Relaxed surfaces of SiP (I4/m)

Miller indices refer to the conventional cell with roughly a = 14.1 Å, c = 3.5 Å. A slab's termination, or an adsorbate's site, needn't be the most stable one. Unless it was free, the lattice is the bulk crystal's, which may come from another functional.

A (110) slab (32 P and 32 Si atoms), relaxed in r2SCAN with the first 40 atoms held:
64
Lattice="7.0426 0 0 1.7607 9.8278 0 0 0 33.175" pbc="T T F"
P 3.521 6.25 11.203
P 7.043 6.25 11.203
P 1.761 2.955 11.826
P 5.282 2.955 11.826
Si 3.521 8.44 11.816
Si 7.043 8.44 11.816
Si 3.521 1.588 12.153
Si 7.043 1.588 12.153
Si 3.521 8.239 14.171
Si 7.043 8.239 14.171
Si 3.521 1.388 14.508
Si 7.043 1.388 14.508
P 1.761 6.873 14.497
P 5.282 6.873 14.497
P 3.521 3.578 15.121
P 7.043 3.578 15.121
P 1.761 0.3 15.426
P 5.282 0.3 15.426
Si 1.761 3.905 16.487
Si 5.282 3.905 16.487
Si 1.761 6.26 16.688
Si 5.282 6.26 16.688
P 3.521 7.178 17.776
P 7.043 7.178 17.776
P 1.761 2.65 18.376
P 5.282 2.65 18.376
Si 3.521 3.568 19.464
Si 7.043 3.568 19.464
Si 3.521 5.923 19.664
Si 7.043 5.923 19.664
P 3.521 9.528 20.725
P 7.043 9.528 20.725
P 1.761 6.25 21.03
P 5.282 6.25 21.03
Si 1.761 8.44 21.643
Si 5.282 8.44 21.643
P 3.521 2.955 21.654
P 7.043 2.955 21.654
Si 1.761 1.588 21.981
Si 5.282 1.588 21.981
Si 3.521 4.968 6.951
Si 7.042 5.244 7.641
P 1.836 6.457 7.633
P 5.207 6.457 7.632
P 3.521 2.988 8.334
P 7.043 3.1 8.348
Si 1.814 3.586 9.654
Si 5.228 3.586 9.654
Si 1.766 5.898 9.844
Si 5.276 5.899 9.843
P 1.761 9.53 10.899
P 5.282 9.529 10.9
Si 3.521 4.702 23.839
Si 7.042 4.702 23.839
Si 1.761 8.178 23.987
Si 5.282 8.178 23.987
Si 1.761 1.511 24.305
Si 5.282 1.511 24.305
P 3.521 6.981 24.741
P 7.043 6.981 24.741
P 1.76 3.73 24.95
P 5.281 3.73 24.95
P 3.521 0.356 25.185
P 7.043 0.356 25.185

A (100) slab (16 P and 16 Si atoms), relaxed in r2SCAN:
32
Lattice="3.5213 0 0 0 13.8986 0 0 0 26.7367" pbc="T T F"
P 0 4.686 6.993
Si 1.761 3.825 7.981
P 1.761 11.744 8.048
Si 0 10.412 8.201
P 1.761 1.628 8.535
P 1.761 7.378 8.731
Si 0 8.52 9.557
Si 1.761 5.377 9.806
Si 0 1.509 9.937
Si 1.761 12.21 10.305
P 0 13.417 11.038
P 0 5.241 11.222
Si 0 3.038 11.736
P 0 8.977 11.791
Si 1.761 10.403 11.852
P 1.761 2.312 12.94
P 1.761 11.586 13.796
Si 1.761 3.496 14.885
P 0 4.922 14.946
Si 0 10.861 15.001
P 0 8.658 15.514
P 0 0.482 15.698
Si 1.761 1.688 16.432
Si 0 12.39 16.8
Si 1.761 8.522 16.931
Si 0 5.379 17.18
P 1.761 6.521 18.006
P 1.761 12.27 18.202
Si 0 3.487 18.536
P 1.761 2.155 18.688
Si 1.761 10.073 18.755
P 0 9.212 19.743

A (310) slab (48 P and 48 Si atoms), relaxed in r2SCAN:
96
Lattice="7.0426 0 0 1.7607 21.9756 0 0 0 26.6011" pbc="T T F"
Si 3.534 13.794 6.851
P 1.797 10.588 7.066
P 5.269 10.586 7.067
Si 7.055 13.918 7.553
P 1.829 15.115 7.637
P 5.239 15.116 7.637
Si 7.054 11.625 7.961
Si 3.533 11.744 7.981
Si 3.536 5.37 8.107
Si 7.057 5.369 8.066
P 3.537 7.605 8.21
P 7.057 7.61 8.227
Si 1.778 8.86 8.546
Si 5.295 8.862 8.553
P 3.534 21.886 8.832
P 7.056 21.888 8.823
P 1.769 4.39 9.089
P 5.302 4.39 9.089
P 1.77 18.505 9.302
P 5.297 18.506 9.302
Si 1.771 20.753 9.508
Si 5.297 20.753 9.507
Si 1.755 14.872 9.912
Si 5.31 14.872 9.912
P 3.532 11.352 10.243
P 7.053 11.398 10.23
Si 3.534 17.989 10.604
Si 7.055 17.976 10.61
Si 1.789 12.679 10.796
Si 5.275 12.679 10.796
P 7.054 15.745 11.045
P 3.532 15.752 10.988
P 3.534 1.821 11.167
P 7.055 1.821 11.167
Si 1.774 5.012 11.27
Si 5.296 5.012 11.269
Si 1.773 21.603 11.727
Si 5.296 21.603 11.727
P 3.535 6.343 11.774
P 7.057 6.343 11.777
Si 1.773 2.787 12.147
Si 5.294 2.787 12.147
Si 3.533 18.861 12.811
Si 7.055 18.86 12.811
P 1.774 13.176 13.012
P 5.293 13.176 13.012
P 3.535 21.113 13.072
P 7.056 21.112 13.076
P 3.534 9.854 13.589
P 7.055 9.851 13.577
P 1.774 17.777 13.707
P 5.293 17.777 13.707
Si 3.533 12.087 13.891
Si 7.055 12.086 13.889
Si 3.535 6.248 14.026
Si 7.056 6.248 14.028
P 1.772 2.79 14.477
P 5.294 2.791 14.475
Si 1.769 9.272 14.877
Si 5.299 9.272 14.877
Si 3.534 4.118 14.964
Si 7.054 4.117 14.965
P 1.775 7.034 15.188
P 5.294 7.034 15.188
P 3.534 15.125 15.701
P 7.055 15.126 15.658
Si 1.784 18.208 15.933
Si 5.283 18.209 15.933
Si 3.533 12.888 16.109
Si 7.055 12.895 16.102
P 3.533 19.491 16.634
P 7.055 19.465 16.623
Si 1.758 15.988 16.794
Si 5.31 15.988 16.795
Si 1.773 2.539 16.882
Si 5.294 2.533 16.879
Si 1.781 10.07 17.134
Si 5.286 10.07 17.135
P 3.537 3.906 17.225
P 7.052 3.906 17.226
P 1.77 12.314 17.39
P 5.296 12.315 17.39
P 7.055 8.892 17.695
P 3.534 8.912 17.773
Si 1.786 21.474 17.777
Si 5.28 21.475 17.78
P 1.772 0.843 18.272
P 5.294 0.825 18.251
Si 3.533 18.928 18.877
Si 7.055 19.05 18.888
P 1.837 15.593 19.033
P 5.228 15.594 19.034
Si 7.054 16.767 19.23
P 1.797 20.178 19.667
P 5.269 20.177 19.669
Si 3.532 16.859 19.946

A (310) slab (48 P and 48 Si atoms), relaxed in r2SCAN:
96
Lattice="7.0426 0 0 1.7607 21.9756 0 0 0 26.6011" pbc="T T F"
Si 3.534 13.805 6.798
P 1.805 10.596 7.028
P 5.261 10.594 7.03
Si 7.054 13.935 7.499
P 1.836 15.114 7.648
P 5.231 15.115 7.649
Si 7.055 11.644 7.898
Si 3.534 11.769 7.956
Si 3.534 5.356 8.062
Si 7.055 5.364 8.07
P 3.535 7.598 8.307
P 7.053 7.603 8.313
Si 1.776 8.867 8.478
Si 5.291 8.873 8.493
P 3.534 21.889 8.816
P 7.055 21.893 8.812
P 1.772 4.397 9.092
P 5.295 4.398 9.092
P 1.77 18.514 9.303
P 5.297 18.514 9.303
Si 1.771 20.764 9.508
Si 5.297 20.763 9.508
Si 1.768 14.895 9.92
Si 5.299 14.895 9.92
P 3.533 11.365 10.215
P 7.055 11.457 10.172
Si 3.534 18.011 10.611
Si 7.055 17.988 10.612
Si 1.801 12.701 10.786
Si 5.266 12.7 10.786
P 3.533 15.778 11.005
P 7.055 15.753 11.039
P 3.535 1.821 11.17
P 7.055 1.822 11.17
Si 1.773 5.006 11.278
Si 5.294 5.006 11.278
Si 1.773 21.601 11.723
Si 5.294 21.601 11.723
P 3.534 6.34 11.775
P 7.055 6.339 11.777
Si 1.774 2.783 12.156
Si 5.295 2.784 12.155
Si 3.533 18.876 12.821
Si 7.055 18.866 12.818
P 1.775 13.166 13.007
P 5.292 13.166 13.007
P 3.534 21.126 13.077
P 7.055 21.118 13.076
P 3.533 9.838 13.569
P 7.055 9.842 13.563
P 1.774 17.788 13.716
P 5.292 17.788 13.716
Si 3.533 12.068 13.884
Si 7.055 12.073 13.881
Si 3.534 6.253 14.03
Si 7.055 6.252 14.032
P 1.775 2.79 14.484
P 5.296 2.789 14.481
Si 1.771 9.281 14.876
Si 5.296 9.281 14.876
Si 3.536 4.125 14.97
Si 7.056 4.124 14.971
P 1.773 7.04 15.189
P 5.294 7.04 15.189
P 7.054 15.111 15.648
P 3.534 15.101 15.685
Si 1.791 18.193 15.948
Si 5.276 18.193 15.948
Si 3.533 12.866 16.105
Si 7.055 12.878 16.1
P 7.055 19.421 16.668
P 3.533 19.485 16.651
Si 1.762 15.969 16.779
Si 5.305 15.968 16.78
Si 1.775 2.528 16.903
Si 5.296 2.522 16.901
Si 1.776 10.05 17.129
Si 5.291 10.05 17.129
P 3.538 3.907 17.235
P 7.054 3.906 17.236
P 1.77 12.299 17.389
P 5.297 12.299 17.389
P 7.055 8.89 17.742
P 3.533 8.902 17.778
Si 1.789 21.462 17.783
Si 5.281 21.461 17.783
P 1.775 0.835 18.292
P 5.295 0.817 18.268
Si 3.533 18.926 18.896
Si 7.055 19.046 18.934
P 1.841 15.592 19.022
P 5.225 15.591 19.022
Si 7.054 16.754 19.229
P 1.802 20.181 19.689
P 5.266 20.181 19.689
Si 3.533 16.85 19.955

A (130) slab (24 P and 24 Si atoms), relaxed in r2SCAN with the first 24 atoms held:
48
Lattice="3.5213 0 0 1.7607 21.9756 0 0 0 28.9904" pbc="T T F"
P 1.761 8.917 11.255
Si 3.521 0.192 11.972
Si 3.521 17.255 12.106
P 3.521 12.143 12.171
P 1.761 18.623 12.424
Si 1.761 13.511 12.49
Si 3.521 8.598 12.623
P 3.521 21.849 13.34
P 3.521 6.631 13.751
Si 3.521 10.615 13.856
Si 3.521 16.022 14.122
P 3.521 2.942 14.533
P 1.761 14.639 14.457
Si 1.761 1.558 14.868
Si 1.761 6.965 15.134
P 1.761 10.95 15.239
P 3.521 17.707 15.65
Si 1.761 8.982 16.367
Si 3.521 4.07 16.501
P 1.761 20.933 16.566
P 1.761 5.438 16.819
Si 1.761 0.326 16.885
Si 1.761 17.389 17.018
P 3.521 8.664 17.735
P 1.761 21.858 6.627
Si 3.522 21.464 7.88
P 1.761 3.536 8.052
Si 1.761 1.471 9.041
Si 3.521 3.993 9.401
P 3.521 19.72 9.351
Si 1.761 6.989 9.943
P 3.521 16.086 10.152
P 3.521 1.888 10.449
Si 1.76 14.793 10.546
P 3.521 5.775 10.704
Si 1.761 20.129 10.695
P 1.761 11.806 18.287
Si 1.761 19.427 18.295
Si 3.522 2.788 18.444
P 1.761 15.692 18.542
P 1.761 1.495 18.838
Si 3.521 10.591 19.047
Si 1.761 13.588 19.59
P 3.521 19.836 19.639
Si 3.521 16.109 19.949
P 3.521 14.044 20.938
Si 3.521 18.092 21.111
P 1.76 17.698 22.364
